Relaxed structures: F-43m ZnTe(110) on P42/nmc HfO2(100)

2 cells of ZnTe(110) on 3 of HfO2(100), with [001] along [011]; the film is strained by +3.7% and +1.5% in the plane and −1.6% along its normal. The learned potential PET-MAD placed the film on the substrate, for up to three pairs of terminations. DFT then relaxed up to 6 Å on each side of the interface, with the rest of the substrate held and the rest of the film rigid, and the same atoms of each slab alone.

The strained slab of F-43m ZnTe(110) alone (18 Te and 18 Zn atoms), relaxed in r2SCAN+rVV10:
36
Lattice="3.5642 5.1523 0 -7.1284 5.1523 0 0 0 30.24" pbc="T T F"
Te -0.372 0.844 6.521
Te -3.936 3.42 6.521
Zn -1.451 3.109 7.22
Zn -5.016 5.684 7.22
Zn 2.379 4.788 8.717
Zn -1.186 7.364 8.717
Te -0.288 4.827 8.788
Te -3.854 7.403 8.789
Te -0.298 0.948 10.877
Te -3.861 3.522 10.877
Zn -1.191 3.488 10.91
Zn -4.755 6.063 10.911
Te -0.282 4.821 13.002
Zn 2.386 4.784 13.002
Te -3.846 7.397 13.002
Zn -1.178 7.36 13.002
Te -0.282 0.957 15.12
Te -3.846 3.533 15.12
Zn -1.178 3.496 15.12
Zn -4.742 6.072 15.12
Te -0.282 4.821 17.237
Zn 2.386 4.784 17.237
Te -3.846 7.397 17.237
Zn -1.178 7.36 17.237
Zn -1.189 3.489 19.33
Zn -4.754 6.065 19.33
Te -0.296 0.949 19.362
Te -3.86 3.525 19.362
Te -0.289 4.828 21.453
Zn 2.379 4.789 21.523
Te -3.853 7.404 21.453
Zn -1.185 7.365 21.523
Zn -1.451 3.109 23.02
Zn -5.015 5.685 23.02
Te -0.372 0.842 23.719
Te -3.937 3.418 23.719
